Relaxed structures: C2/m NbAs2(001) on Pm-3m Ca3BiN(110)

4 cells of NbAs2(001) on 2 of Ca3BiN(110), with [010] along [1-10]; the film is strained by +4.2% and +1.3% in the plane and −1.8% along its normal. The learned potential PET-MAD placed the film on the substrate, for up to three pairs of terminations. DFT then relaxed up to 6 Å on each side of the interface, with the rest of the substrate held and the rest of the film rigid, and the same atoms of each slab alone.

The interface (32 As, 14 Bi, 42 Ca, 14 N and 16 Nb atoms), relaxed in r2SCAN+rVV10:
118
Lattice="0 6.897 0 -9.7538 0 0 0 0 50.4" pbc="T T F"
Ca -7.319 5.337 6.676
Ca -2.442 5.337 6.676
Ca -4.876 3.282 7.994
Ca 0.001 3.282 7.994
N -7.319 3.603 8.034
N -2.442 3.603 8.034
Bi -4.879 6.813 8.028
Bi -0.002 6.813 8.028
Ca -7.314 1.623 9.558
Ca -2.437 1.623 9.558
Ca -7.314 5.089 9.866
Ca -2.437 5.089 9.866
Ca -4.876 0.014 11.449
Ca 0.001 0.014 11.449
N -7.317 0.005 11.466
N -2.44 0.005 11.466
Bi -4.88 3.398 11.464
Bi -0.003 3.398 11.464
Ca -7.315 1.724 13.157
Ca -2.438 1.724 13.157
Ca -7.315 5.173 13.157
Ca -2.438 5.173 13.157
Bi -4.877 0 14.881
Bi 0 0 14.881
N -7.315 3.449 14.881
Ca -4.877 3.449 14.881
N -2.438 3.449 14.881
Ca 0 3.449 14.881
Ca -7.315 1.724 16.605
Ca -2.438 1.724 16.605
Ca -7.315 5.173 16.605
Ca -2.438 5.173 16.605
N -7.315 0 18.329
Ca -4.877 0 18.329
N -2.438 0 18.329
Ca 0 0 18.329
Bi -4.877 3.449 18.329
Bi 0 3.449 18.329
Ca -7.315 1.724 20.054
Ca -2.438 1.724 20.054
Ca -7.315 5.173 20.054
Ca -2.438 5.173 20.054
Bi -4.877 0 21.778
Bi 0 0 21.778
N -7.315 3.449 21.778
Ca -4.877 3.449 21.778
N -2.438 3.449 21.778
Ca 0 3.449 21.778
Ca -7.315 1.724 23.502
Ca -2.438 1.724 23.502
Ca -7.315 5.173 23.502
Ca -2.438 5.173 23.502
Ca -4.867 6.892 25.132
Ca -0.007 0.019 25.191
Bi -9.744 3.433 25.21
Bi -4.874 3.386 25.196
N -7.306 6.893 25.23
N -2.449 6.885 25.203
Ca -7.249 5.071 26.851
Ca -2.469 5.065 26.876
Ca -2.459 1.64 27.077
Ca -7.273 1.662 27.076
N -7.271 3.55 28.539
N -2.465 3.478 28.52
Bi -4.861 6.751 28.544
Bi -9.739 6.783 28.557
Ca -9.728 3.199 28.684
Ca -4.869 3.287 28.856
Ca -7.419 5.174 30.219
Ca -2.306 4.871 30.28
As -0.772 0.462 31.198
As -4.747 5.934 31.286
As -6.544 2.378 31.492
As -9.607 3.94 31.483
Nb -5.617 0.575 33.125
Nb -0.759 2.288 33.099
Nb -5.531 4.127 33.06
Nb -0.648 5.736 33.15
As -2.835 0.601 33.718
As -7.81 2.313 33.748
As -2.779 4.032 33.678
As -7.641 5.764 33.668
As -0.107 0.583 35.138
As -4.985 2.338 35.078
As -0.14 4.021 35.187
As -5.004 5.774 35.153
Nb -7.048 0.559 35.71
Nb -2.192 2.324 35.728
Nb -7.056 4.062 35.686
Nb -2.212 5.76 35.716
As -3.071 0.578 37.553
As -7.948 2.302 37.553
As -3.071 4.027 37.553
As -7.948 5.751 37.553
As -5.512 0.618 37.917
As -0.635 2.342 37.917
As -5.512 4.066 37.917
As -0.635 5.791 37.917
Nb -1.525 0.607 39.749
Nb -6.402 2.331 39.749
Nb -1.525 4.055 39.749
Nb -6.402 5.78 39.749
As -8.501 0.609 40.288
As -3.624 2.333 40.288
As -8.501 4.057 40.288
As -3.624 5.781 40.288
As -5.957 0.607 41.89
As -1.08 2.331 41.89
As -5.957 4.055 41.89
As -1.08 5.78 41.89
Nb -3.178 0.61 42.353
Nb -8.055 2.334 42.353
Nb -3.178 4.058 42.353
Nb -8.055 5.782 42.353
As -9.471 0.608 43.759
As -4.594 2.332 43.759
As -9.471 4.057 43.759
As -4.594 5.781 43.759

The strained slab of C2/m NbAs2(001) alone (32 As and 16 Nb atoms), relaxed in r2SCAN+rVV10:
48
Lattice="0 6.897 0 -9.7538 0 0 0 0 25.6" pbc="T T F"
As -9.648 3.965 6.61
As -4.771 5.76 6.611
As -1.652 0.491 6.788
As -6.529 2.335 6.789
Nb -5.625 0.473 8.301
Nb -0.748 2.356 8.299
Nb -5.5 4.111 8.31
Nb -0.623 5.615 8.312
As -2.786 4.01 8.921
As -7.663 5.712 8.921
As -2.967 0.539 8.979
As -7.844 2.285 8.98
As -0.122 0.539 10.311
As -4.999 2.287 10.311
As -0.156 3.987 10.436
As -5.033 5.737 10.436
Nb -7.081 0.537 10.942
Nb -2.203 2.287 10.942
Nb -7.094 4.015 10.937
Nb -2.218 5.707 10.937
As -3.099 0.539 12.779
As -7.976 2.263 12.779
As -3.099 3.987 12.779
As -7.976 5.711 12.779
As -5.54 0.579 13.142
As -0.663 2.303 13.142
As -5.54 4.027 13.142
As -0.663 5.751 13.142
Nb -1.554 0.567 14.974
Nb -6.431 2.292 14.974
Nb -1.554 4.016 14.974
Nb -6.431 5.74 14.974
As -8.53 0.569 15.514
As -3.653 2.293 15.514
As -8.53 4.018 15.514
As -3.653 5.742 15.514
As -5.985 0.568 17.115
As -1.108 2.292 17.115
As -5.985 4.016 17.115
As -1.108 5.74 17.115
Nb -3.206 0.57 17.578
Nb -8.083 2.294 17.578
Nb -3.206 4.019 17.578
Nb -8.083 5.743 17.578
As -9.5 0.569 18.984
As -4.623 2.293 18.984
As -9.5 4.017 18.984
As -4.623 5.741 18.984

The interface (32 As, 14 Bi, 42 Ca, 14 N and 16 Nb atoms), relaxed in r2SCAN+rVV10:
118
Lattice="0 6.897 0 -9.7538 0 0 0 0 50.4" pbc="T T F"
Ca -7.319 5.337 6.767
Ca -2.442 5.337 6.767
Ca -4.876 3.282 8.086
Ca 0.001 3.282 8.086
N -7.319 3.603 8.126
N -2.442 3.603 8.126
Bi -4.879 6.813 8.119
Bi -0.002 6.813 8.119
Ca -7.314 1.623 9.649
Ca -2.437 1.623 9.649
Ca -7.314 5.089 9.957
Ca -2.437 5.089 9.957
Ca -4.876 0.014 11.54
Ca 0.001 0.014 11.54
N -7.317 0.005 11.557
N -2.44 0.005 11.557
Bi -4.88 3.398 11.555
Bi -0.003 3.398 11.555
Ca -7.315 1.724 13.248
Ca -2.438 1.724 13.248
Ca -7.315 5.173 13.248
Ca -2.438 5.173 13.248
Bi -4.877 0 14.972
Bi 0 0 14.972
N -7.315 3.449 14.972
Ca -4.877 3.449 14.972
N -2.438 3.449 14.972
Ca 0 3.449 14.972
Ca -7.315 1.724 16.696
Ca -2.438 1.724 16.696
Ca -7.315 5.173 16.696
Ca -2.438 5.173 16.696
N -7.315 0 18.421
Ca -4.877 0 18.421
N -2.438 0 18.421
Ca 0 0 18.421
Bi -4.877 3.449 18.421
Bi 0 3.449 18.421
Ca -7.315 1.724 20.145
Ca -2.438 1.724 20.145
Ca -7.315 5.173 20.145
Ca -2.438 5.173 20.145
Bi -4.877 0 21.869
Bi 0 0 21.869
N -7.315 3.449 21.869
Ca -4.877 3.449 21.869
N -2.438 3.449 21.869
Ca 0 3.449 21.869
Ca -7.315 1.724 23.593
Ca -2.438 1.724 23.593
Ca -7.315 5.173 23.593
Ca -2.438 5.173 23.593
N -7.302 0.002 25.326
Ca -4.884 0.018 25.26
Ca -0.001 0.038 25.334
Bi -9.748 3.408 25.282
Bi -4.892 3.401 25.314
N -2.457 6.887 25.325
Ca -2.443 4.999 26.807
Ca -7.326 5.075 26.903
Ca -7.277 1.616 27.233
Ca -2.507 1.568 27.254
N -7.342 3.532 28.54
N -2.444 3.524 28.517
Ca -0.007 3.267 28.707
Ca -4.92 3.335 28.903
Bi -9.722 6.89 28.936
Bi -4.938 0.004 29.32
Ca -2.394 5.193 29.991
Ca -7.466 5.038 30.217
Nb -0.02 6.816 32.019
Nb -4.787 1.507 32.076
As -2.019 1.652 32.288
Nb -9.753 3.351 32.337
Nb -4.841 5.131 32.255
As -6.806 3.286 32.396
As -6.938 6.814 32.566
As -2.037 5.088 32.685
As -9.108 1.572 34.099
As -4.232 3.335 34.068
As -9.123 5.125 34.11
As -4.257 6.829 34.145
Nb -6.314 1.614 34.6
Nb -1.444 3.377 34.649
Nb -6.33 5.089 34.597
Nb -1.443 6.807 34.629
As -2.343 1.618 36.491
As -7.214 3.356 36.485
As -2.339 5.094 36.511
As -7.202 6.822 36.504
As -4.84 1.626 36.87
As -9.717 3.35 36.87
As -4.84 5.074 36.87
As -9.717 6.798 36.87
Nb -0.849 1.644 38.711
Nb -5.726 3.368 38.711
Nb -0.849 5.093 38.711
Nb -5.726 6.817 38.711
As -7.829 1.64 39.23
As -2.952 3.364 39.23
As -7.829 5.089 39.23
As -2.952 6.813 39.23
As -5.298 1.644 40.821
As -0.421 3.368 40.821
As -5.298 5.092 40.821
As -0.421 6.817 40.821
Nb -2.518 1.643 41.273
Nb -7.395 3.367 41.273
Nb -2.518 5.091 41.273
Nb -7.395 6.816 41.273
As -8.169 1.64 43.329
As -3.292 3.365 43.329
As -8.169 5.089 43.329
As -3.292 6.813 43.329
As -1.593 1.639 43.718
As -6.469 3.364 43.718
As -1.593 5.088 43.718
As -6.469 6.812 43.718

The strained slab of C2/m NbAs2(001) alone (32 As and 16 Nb atoms), relaxed in r2SCAN+rVV10:
48
Lattice="0 6.897 0 -9.7538 0 0 0 0 25.6" pbc="T T F"
As -1.781 1.659 7.018
As -6.66 3.383 7.032
As -1.783 5.11 7.032
As -6.658 6.834 7.017
Nb -4.627 1.66 7.167
Nb -9.509 3.384 7.166
Nb -4.632 5.11 7.166
Nb -9.504 6.834 7.167
As -9.094 1.66 9.041
As -4.216 3.385 9.041
As -9.093 5.109 9.04
As -4.217 6.833 9.041
Nb -6.324 1.661 9.373
Nb -1.447 3.386 9.373
Nb -6.324 5.107 9.373
Nb -1.447 6.83 9.373
As -2.33 1.662 11.277
As -7.207 3.386 11.278
As -2.33 5.111 11.278
As -7.207 6.835 11.278
As -4.857 1.653 11.655
As -9.734 3.377 11.655
As -4.857 5.101 11.655
As -9.734 6.825 11.655
Nb -0.866 1.671 13.496
Nb -5.743 3.395 13.496
Nb -0.866 5.12 13.496
Nb -5.743 6.844 13.496
As -7.846 1.667 14.015
As -2.969 3.391 14.015
As -7.846 5.116 14.015
As -2.969 6.84 14.015
As -5.315 1.671 15.606
As -0.438 3.395 15.606
As -5.315 5.119 15.606
As -0.438 6.844 15.606
Nb -2.535 1.67 16.058
Nb -7.412 3.394 16.058
Nb -2.535 5.118 16.058
Nb -7.412 6.842 16.058
As -8.186 1.667 18.114
As -3.309 3.392 18.114
As -8.186 5.116 18.114
As -3.309 6.84 18.114
As -1.609 1.666 18.503
As -6.486 3.391 18.503
As -1.609 5.115 18.503
As -6.486 6.839 18.503

The interface (32 As, 14 Bi, 42 Ca, 14 N and 16 Nb atoms), relaxed in r2SCAN+rVV10:
118
Lattice="0 6.897 0 -9.7538 0 0 0 0 50.4" pbc="T T F"
Ca -7.319 5.337 6.77
Ca -2.442 5.337 6.77
Ca -4.876 3.282 8.089
Ca 0.001 3.282 8.089
N -7.319 3.603 8.129
N -2.442 3.603 8.129
Bi -4.879 6.813 8.123
Bi -0.002 6.813 8.123
Ca -7.314 1.623 9.652
Ca -2.437 1.623 9.652
Ca -7.314 5.089 9.961
Ca -2.437 5.089 9.961
Ca -4.876 0.014 11.543
Ca 0.001 0.014 11.543
N -7.317 0.005 11.561
N -2.44 0.005 11.561
Bi -4.88 3.398 11.559
Bi -0.003 3.398 11.559
Ca -7.315 1.724 13.251
Ca -2.438 1.724 13.251
Ca -7.315 5.173 13.251
Ca -2.438 5.173 13.251
Bi -4.877 0 14.975
Bi 0 0 14.975
N -7.315 3.449 14.975
Ca -4.877 3.449 14.975
N -2.438 3.449 14.975
Ca 0 3.449 14.975
Ca -7.315 1.724 16.7
Ca -2.438 1.724 16.7
Ca -7.315 5.173 16.7
Ca -2.438 5.173 16.7
N -7.315 0 18.424
Ca -4.877 0 18.424
N -2.438 0 18.424
Ca 0 0 18.424
Bi -4.877 3.449 18.424
Bi 0 3.449 18.424
Ca -7.315 1.724 20.148
Ca -2.438 1.724 20.148
Ca -7.315 5.173 20.148
Ca -2.438 5.173 20.148
Bi -4.877 0 21.872
Bi 0 0 21.872
N -7.315 3.449 21.872
Ca -4.877 3.449 21.872
N -2.438 3.449 21.872
Ca 0 3.449 21.872
Ca -7.315 1.724 23.597
Ca -2.438 1.724 23.597
Ca -7.315 5.173 23.597
Ca -2.438 5.173 23.597
Ca -4.872 0.012 25.291
Ca -0.004 0.011 25.302
Bi -4.875 3.416 25.266
Bi 0 3.421 25.287
N -7.314 6.889 25.26
N -2.44 6.887 25.258
Ca -7.283 5.065 26.928
Ca -2.467 5.081 26.977
Ca -7.288 1.651 27.203
Ca -2.467 1.661 27.215
Bi -4.85 6.758 28.563
Bi -0.024 6.762 28.554
N -2.461 3.547 28.72
N -7.306 3.57 28.713
Ca -9.737 3.214 28.964
Ca -4.894 3.187 29.162
Ca -7.349 5.404 30.119
Ca -2.39 5.221 30.309
As -0.372 3.441 32.143
As -5.304 1.688 32.159
As -5.278 5.066 32.24
As -0.475 6.767 32.292
As -8.504 1.637 32.613
As -3.532 3.369 32.699
As -3.613 6.847 32.696
As -8.401 5.103 32.849
Nb -4.474 1.659 34.645
Nb -9.36 3.358 34.651
Nb -4.462 5.091 34.679
Nb -9.333 6.834 34.696
As -1.681 1.65 35.203
As -6.551 3.372 35.215
As -1.657 5.096 35.2
As -6.533 6.827 35.192
As -8.754 1.659 36.702
As -3.878 3.366 36.694
As -8.758 5.088 36.698
As -3.882 6.83 36.689
Nb -5.941 1.651 37.26
Nb -1.064 3.375 37.26
Nb -5.941 5.1 37.26
Nb -1.064 6.824 37.26
As -1.954 1.629 39.102
As -6.831 3.354 39.102
As -1.954 5.078 39.102
As -6.831 6.802 39.102
As -4.441 1.636 39.47
As -9.318 3.36 39.47
As -4.441 5.084 39.47
As -9.318 6.808 39.47
Nb -0.438 1.634 41.34
Nb -5.314 3.359 41.34
Nb -0.438 5.083 41.34
Nb -5.314 6.807 41.34
As -7.479 1.637 41.653
As -2.602 3.361 41.653
As -7.479 5.086 41.653
As -2.602 6.81 41.653
Nb -2.278 1.639 43.547
Nb -7.155 3.363 43.547
Nb -2.278 5.088 43.547
Nb -7.155 6.812 43.547
As -5.073 1.639 43.658
As -0.196 3.363 43.658
As -5.073 5.087 43.658
As -0.196 6.812 43.658

The strained slab of C2/m NbAs2(001) alone (32 As and 16 Nb atoms), relaxed in r2SCAN+rVV10:
48
Lattice="0 6.897 0 -9.7538 0 0 0 0 25.6" pbc="T T F"
As -5.321 1.636 7.04
As -0.444 3.361 7.04
As -5.321 5.085 7.04
As -0.444 6.809 7.04
As -8.495 1.636 7.561
As -3.618 3.361 7.561
As -8.495 5.085 7.561
As -3.618 6.809 7.561
Nb -4.491 1.636 9.498
Nb -9.368 3.36 9.498
Nb -4.491 5.085 9.498
Nb -9.368 6.809 9.498
As -1.71 1.638 10.053
As -6.587 3.362 10.053
As -1.71 5.086 10.053
As -6.587 6.81 10.053
As -8.811 1.636 11.548
As -3.934 3.36 11.548
As -8.811 5.085 11.548
As -3.934 6.809 11.548
Nb -6.008 1.639 12.109
Nb -1.131 3.363 12.109
Nb -6.008 5.088 12.109
Nb -1.131 6.812 12.109
As -2.021 1.617 13.951
As -6.898 3.342 13.951
As -2.021 5.066 13.951
As -6.898 6.79 13.951
As -4.508 1.623 14.319
As -9.384 3.348 14.319
As -4.508 5.072 14.319
As -9.384 6.796 14.319
Nb -0.504 1.622 16.189
Nb -5.381 3.346 16.189
Nb -0.504 5.071 16.189
Nb -5.381 6.795 16.189
As -7.546 1.625 16.502
As -2.669 3.349 16.502
As -7.546 5.074 16.502
As -2.669 6.798 16.502
Nb -2.345 1.627 18.396
Nb -7.221 3.351 18.396
Nb -2.345 5.076 18.396
Nb -7.221 6.8 18.396
As -5.14 1.627 18.507
As -0.263 3.351 18.507
As -5.14 5.075 18.507
As -0.263 6.799 18.507
